Relaxed structures: amorphous Bi64Pb36 oxide

A learned potential made each cell by melting and quenching, and DFT then relaxed it at 0 K.

A cell of the glass, with its volume free (Bi28O57Pb15), relaxed in r2SCAN+rVV10:
100
Lattice="12.791 0 0 0 12.791 0 0 0 12.791" pbc="T T T"
Pb 9.782 6.132 0.018
O 10.879 12.673 0.119
O 7.881 5.079 0.316
O 10.833 9.841 0.377
O 11.117 4.514 0.604
O 7.514 11.815 0.83
Pb 6.129 10.09 0.879
O 7.318 1.898 1.036
Pb 2.697 2.756 1.114
O 1.047 1.149 1.159
O 4.088 10.956 1.211
O 4.043 0.955 1.366
Pb 6.371 3.846 1.371
Bi 12.299 8.238 1.658
Pb 10.299 11.378 2.07
O 11.004 1.937 2.315
O 1.185 9.287 2.411
O 12.451 11.903 2.425
O 0.484 3.503 2.597
Bi 11.334 4.252 2.711
Pb 7.64 0.296 2.859
Bi 3.679 12.155 2.85
Bi 0.119 1.392 3.035
O 12.274 6.449 3.003
O 11.34 9.289 3.207
O 5.718 11.953 3.401
Bi 2.684 8.286 3.841
O 3.379 10.231 4.161
Bi 0.084 10.552 4.15
Bi 6.147 9.839 4.45
O 8.091 10.759 4.559
Pb 7.466 6.086 4.827
O 0.936 8.507 4.99
O 9.758 5.99 5.121
Bi 12.055 6.682 5.117
O 10.882 11.167 5.071
Bi 9.515 9.398 5.333
Pb 10.273 0.587 5.351
O 7.5 0.751 5.403
O 11.979 4.486 5.388
Bi 3.554 4.459 5.549
O 7.384 8.187 5.458
Bi 5.365 1.018 5.59
O 5.231 3.145 5.711
O 1.942 2.749 5.794
O 1.311 5.928 5.978
O 3.621 8.071 5.959
O 5.307 5.714 6.262
O 5.573 10.717 6.253
Bi 1.483 0.77 6.478
Bi 9.972 4.363 6.458
O 12.07 1.266 6.639
Pb 3.373 10.529 6.657
O 7.931 5.218 6.948
O 3.643 0.163 7.03
Bi 0.708 4.187 7.105
Bi 7.71 12.048 7.155
Pb 1.581 7.763 7.322
Bi 5.224 7.522 7.397
O 9.101 9.849 7.404
O 9.633 0.243 7.474
O 6.152 0.909 7.617
O 3.057 4.429 7.616
Bi 6.24 4.18 7.745
O 12.554 11.348 7.805
O 11.06 5.518 7.889
Bi 11.606 0.342 8.576
O 1.189 1.066 8.56
O 3.441 7.497 8.595
Bi 9.314 8.194 8.707
O 0.947 5.855 8.855
O 11.412 8.39 8.926
O 4.366 10.675 8.856
Bi 4.721 0.026 8.97
O 5.609 5.855 8.968
Bi 12.767 9.962 9.342
O 6.815 11.823 9.345
Pb 3.178 5.589 9.594
Pb 9.411 3.305 9.738
Bi 11.828 5.796 9.86
Bi 6.125 9.915 9.867
O 7.176 3.726 10.039
Bi 1.142 2.531 10.223
O 11.948 3.694 10.259
O 11.395 11.172 10.349
O 8.739 9.253 10.426
Pb 4.752 2.911 10.636
O 9.385 5.437 10.691
Bi 6.993 5.529 11.116
O 12.787 1.087 11.171
O 5.513 1.044 11.525
O 9.395 2.121 11.56
Bi 9.754 10.854 11.635
O 2.784 2.307 11.737
O 5.512 10.702 11.667
Bi 7.552 0.698 12.118
O 5.42 4.315 12.176
Pb 3.755 12.53 12.255
Bi 11.236 2.112 12.643
Pb 0.284 12.068 12.786

A cell of the glass, with its volume free (Bi28O58Pb16), relaxed in r2SCAN+rVV10:
102
Lattice="12.7541 0 0 0 12.7541 0 0 0 12.7541" pbc="T T T"
Pb 8.745 0.352 0.11
Pb 9.493 3.933 0.326
O 9.186 6.339 0.341
O 10.711 9.182 0.347
O 0.988 10.633 0.296
Bi 0.056 4.493 0.532
O 1.974 5.422 0.897
O 10.294 1.401 1.211
Bi 2.96 11.165 1.194
Bi 1.068 7.698 1.396
O 12.046 6.435 1.544
O 4.824 9.879 1.51
Pb 11.864 10.776 1.51
O 5.11 0.037 1.799
Pb 10.106 7.611 1.828
O 2.994 2.238 1.997
Pb 6.574 11.182 2.035
Bi 5.027 2.01 2.473
O 2.473 9.337 2.548
Pb 0.877 1.637 2.57
O 12.516 8.961 2.642
O 0.729 3.91 2.946
Pb 2.729 4.89 2.92
O 1.586 6.864 3.36
Bi 4.425 8.747 3.411
Bi 9.919 2.108 3.681
O 10.587 4.069 3.737
O 5.729 10.41 3.93
O 0.739 11.28 4.008
Bi 12.257 5.456 4.06
Bi 1.146 9.225 4.37
O 1.747 1.01 4.485
O 4.62 1.415 4.516
O 11.671 1.494 4.748
Bi 3.697 12.019 4.687
O 3.299 9.6 5.019
O 7.632 0.025 5.253
O 0.866 4.534 5.586
Bi 2.575 2.923 5.665
Bi 7.078 10.681 5.739
Bi 0.482 12.597 5.695
O 9.191 2.415 5.801
O 6.263 4.134 5.918
Pb 5.064 6.08 5.864
Bi 8.252 4.828 6.009
O 5.226 11.756 6.248
Pb 5.97 1.712 6.386
O 11.835 6.156 6.371
O 7.449 6.828 6.395
O 2.463 12.06 6.449
Bi 11.749 2.983 6.553
O 3.336 4.864 6.633
Bi 9.23 0.438 6.682
O 5.736 9.201 6.875
O 0.955 2.037 6.975
Bi 1.207 6.176 7.064
O 3.712 2.181 7.385
Bi 4.255 10.494 7.849
O 7.918 11.007 7.832
O 10.926 1.622 8.006
O 8.634 4.594 8.053
O 5.171 6.495 8.106
Bi 10.607 6.445 8.21
Bi 6.773 7.84 8.172
O 7.94 1.075 8.29
Pb 2.388 0.79 8.66
Bi 3.83 4.099 8.721
O 1.737 4.848 8.668
O 11.261 4.448 8.834
O 12.59 7.067 8.812
O 5.185 12.074 8.987
Pb 11.405 12.33 9.245
Bi 9.598 3.148 9.421
Bi 7.238 12.149 9.408
O 4.979 9.12 9.54
Bi 3.483 7.41 9.908
O 2.738 2.627 9.988
Bi 0.459 3.586 10.085
O 0.192 0.721 10.229
O 10.2 7.503 10.273
O 11.948 9.875 10.446
O 3.716 5.327 10.766
O 1.765 8.448 10.766
Pb 1.451 10.654 10.805
Bi 12.445 7.61 10.887
O 8.619 4.455 10.962
O 10.258 0.097 11.146
Pb 9.884 9.668 11.081
Bi 6.486 3.369 11.3
O 0.284 5.344 11.318
Pb 8.102 6.647 11.293
O 11.119 2.941 11.431
Pb 5.444 9.654 11.729
O 4.478 7.657 11.811
O 3.554 10.756 11.981
Bi 11.966 1.134 12.192
Pb 3.068 1.749 12.152
O 1.079 2.75 12.293
O 6.447 5.212 12.277
O 4.69 3.224 12.625
O 7.715 2.354 12.659
Bi 4.351 5.566 12.722

A cell of the glass, with its volume free (Bi28O57Pb15), relaxed in r2SCAN+rVV10:
100
Lattice="12.444 0 0 0 12.444 0 0 0 12.444" pbc="T T T"
Pb 7.127 7.238 0.055
Bi 5.383 11.917 0.09
O 8.2 9.101 0.249
Pb 2.329 0.797 0.357
O 1.328 4.924 0.602
O 10.585 4.814 0.703
O 0.923 11.522 0.722
O 8.651 1.811 0.94
Pb 0.379 7.241 0.963
O 9.723 11.31 1.008
Pb 12.114 3.375 1.176
Pb 3.522 9.098 1.16
Bi 9.987 9.231 1.608
O 3.934 12.207 1.608
Bi 3.227 5.092 1.673
O 2.719 7.206 2.012
O 6.856 11.941 2.113
Bi 8.987 4.632 2.158
Bi 8.822 0.276 2.297
O 3.277 2.872 2.544
O 9.271 6.751 2.493
Bi 4.875 1.469 2.933
Pb 6.489 9.673 2.86
O 11.824 9.945 3.014
Bi 1.044 11.297 3.017
O 2.391 9.713 3.086
O 10.507 3.732 3.348
O 1.882 5.068 3.417
O 8.685 9.432 3.458
Pb 1.853 7.64 4.133
O 6.585 7.493 4.243
O 3.438 0.694 4.267
Bi 1.827 3.127 4.27
Pb 5.904 4.987 4.271
O 8.174 5.041 4.425
Bi 8.645 7.273 4.434
O 5.881 2.582 4.691
O 5.553 10.212 4.866
Pb 10.928 10.23 5.022
O 9.702 1.446 5.333
O 0.608 11.11 5.262
Bi 10.017 3.521 5.409
O 3.66 7.613 5.498
Bi 7.718 0.544 5.643
Bi 3.762 11.5 5.63
O 12.25 3.547 5.834
O 2.993 3.712 5.901
Bi 5.447 8.504 6.154
O 11.835 8.557 6.219
O 5.379 0.224 6.38
O 5.507 5.096 6.435
Bi 0.343 0.421 6.524
Bi 5.127 2.467 6.713
Bi 11.179 6.491 6.911
O 2.403 0.517 6.99
O 7.281 2.056 7.079
Bi 3.543 5.567 7.06
O 8.408 11.947 7.408
Pb 1.138 8.784 7.611
O 0.691 6.532 7.695
O 4.497 9.935 7.652
Bi 0.45 3.723 7.849
O 0.16 11.511 8.121
O 9.983 7.459 8.336
Bi 10.583 10.571 8.329
O 11.888 1.883 8.4
O 11.114 4.702 8.377
Pb 6.187 11.878 8.573
Bi 9.051 1.398 8.652
O 4.666 7.149 8.776
O 4.419 1.03 8.919
O 3.932 4.388 8.899
Bi 7.806 8.156 8.868
Bi 2.68 12.228 9.093
O 12.016 9.158 9.361
O 10.234 12.159 9.714
Bi 4.43 9.032 9.797
O 9.228 9.494 9.844
O 6.454 9.612 9.872
O 7.475 1.013 10.021
O 1.827 1.506 9.985
Bi 5.138 5.704 10.332
Pb 3.928 2.525 10.439
O 7.874 6.819 10.432
Bi 11.898 1.353 10.462
Bi 10.74 7.844 10.495
O 9.925 2.351 10.564
Pb 10.264 4.55 10.655
Bi 1.463 5.071 10.823
O 12.311 3.46 11.194
O 0.148 6.663 11.213
O 3.496 11.929 11.343
Bi 0.693 10.312 11.416
Pb 8.458 11.04 11.397
O 5.137 7.675 11.467
O 3.461 5.446 11.635
Pb 7.473 2.537 11.678
O 11.39 9.338 12.068
O 5.551 1.536 12.347
O 1.767 8.749 12.293
